Relaxed structures: Al0.3125Ga0.6875As/ZnSe on GaAs0.625P0.375(110)

Each layer is strained to the substrate's lattice, and an alloy is one quasirandom cell.

Bulk ZnSe, strained in its (110) plane (ZnSe), relaxed in r2SCAN+rVV10:
{"group": "Imm2", "cell": {"a": 3.939, "b": 4.036, "c": 5.57}, "sites": [["Se", "2b", 0, 0.5, 0.2478], ["Zn", "2a", 0, 0, 0.0022]]}

A superlattice of the two layers (10 Al, 32 As, 22 Ga, 32 Se and 32 Zn atoms), relaxed in r2SCAN:
128
Lattice="7.8772 0 0 0 11.14 0 0 0 32.2896" pbc="T T T"
Al 0 0.028 1.042
Al 3.938 0.026 1.044
As 1.97 4.201 1.004
As 5.908 4.198 1.005
As 1.969 9.784 0.995
As 5.908 9.783 0.995
Ga 3.94 5.582 1.089
Ga 7.876 5.582 1.091
As 0 1.455 3.018
As 3.938 1.457 3.02
Ga 1.97 2.876 3.041
Ga 5.908 2.873 3.043
As 0.002 7.042 3.034
As 3.935 7.04 3.032
Al 1.97 8.458 3.026
Ga 5.906 8.45 3.028
Al 0 0.091 5.042
Ga 3.941 0.081 5.04
Ga 3.94 5.655 5.043
Ga 7.876 5.655 5.044
As 1.969 4.243 5.057
As 5.908 4.243 5.057
As 1.966 9.812 5.053
As 5.912 9.812 5.053
As 0.001 1.457 7.059
As 3.936 1.456 7.059
Al 1.968 2.871 7.069
Ga 5.906 2.869 7.07
As -0.001 7.027 7.061
As 3.939 7.025 7.062
Ga 1.97 8.437 7.067
Ga 5.906 8.438 7.069
Al -0.001 0.086 9.074
Al 3.939 0.081 9.073
As 1.97 4.24 9.088
As 5.907 4.241 9.086
Ga -0.001 5.653 9.078
Ga 3.94 5.653 9.079
As 1.969 9.815 9.084
As 5.909 9.815 9.086
As 0.001 1.452 11.093
As 3.938 1.454 11.091
Ga 1.97 2.872 11.11
Ga 5.907 2.868 11.104
As 0.003 7.029 11.091
As 3.936 7.028 11.09
Al 1.971 8.442 11.098
Ga 5.906 8.434 11.1
Al 0.003 0.102 13.122
Ga 3.939 0.095 13.118
As 1.969 4.246 13.127
As 5.908 4.249 13.117
Ga 0.001 5.66 13.105
Ga 3.938 5.661 13.106
As 1.967 9.821 13.114
As 5.912 9.826 13.111
Al 1.968 2.823 15.105
Ga 5.906 2.787 15.064
As 3.94 6.983 15.146
As 7.876 6.985 15.144
Ga 1.971 8.366 15.062
Ga 5.906 8.368 15.057
As 0.009 1.423 15.154
As 3.927 1.421 15.152
Zn 3.942 0.007 17.093
Zn 7.875 0.009 17.096
Zn 3.947 5.586 17.097
Zn 7.869 5.585 17.095
Se 1.97 4.125 17.162
Se 5.907 4.12 17.157
Se 1.969 9.691 17.156
Se 5.909 9.688 17.156
Se 3.94 1.299 19.176
Se 7.876 1.3 19.178
Zn 1.969 2.709 19.175
Zn 5.908 2.717 19.169
Se 0 6.871 19.177
Se 3.938 6.872 19.178
Zn 1.969 8.288 19.167
Zn 5.908 8.287 19.167
Se 1.969 4.09 21.184
Se 5.908 4.09 21.185
Zn 0 5.508 21.193
Zn 3.939 5.508 21.194
Se 1.969 9.66 21.184
Se 5.908 9.66 21.184
Zn 0 11.078 21.194
Zn 3.939 11.078 21.193
Se 0 1.305 23.213
Se 3.939 1.305 23.212
Zn 1.969 2.723 23.205
Zn 5.908 2.723 23.205
Se 0 6.875 23.212
Se 3.939 6.875 23.213
Zn 1.969 8.293 23.205
Zn 5.908 8.293 23.205
Se 1.969 4.09 25.224
Se 5.908 4.09 25.224
Zn 0 5.508 25.231
Zn 3.939 5.508 25.231
Se 1.969 9.659 25.224
Se 5.908 9.659 25.224
Zn 0 11.078 25.23
Zn 3.939 11.078 25.23
Zn 1.969 2.723 27.242
Zn 5.908 2.723 27.242
Zn 1.969 8.292 27.241
Zn 5.908 8.292 27.242
Se 0 1.304 27.251
Se 3.939 1.304 27.252
Se 0 6.874 27.253
Se 3.939 6.874 27.253
Se 1.969 4.085 29.26
Se 5.908 4.086 29.259
Zn 0 5.503 29.271
Zn 3.938 5.503 29.27
Se 1.969 9.652 29.261
Se 5.908 9.651 29.262
Zn 0 11.063 29.259
Zn 3.939 11.063 29.26
Se -0.001 1.335 31.274
Se 3.939 1.335 31.276
Zn 1.969 2.805 31.342
Zn 5.908 2.805 31.341
Se 0 6.904 31.282
Se 3.939 6.904 31.281
Zn 1.969 8.363 31.346
Zn 5.908 8.362 31.348
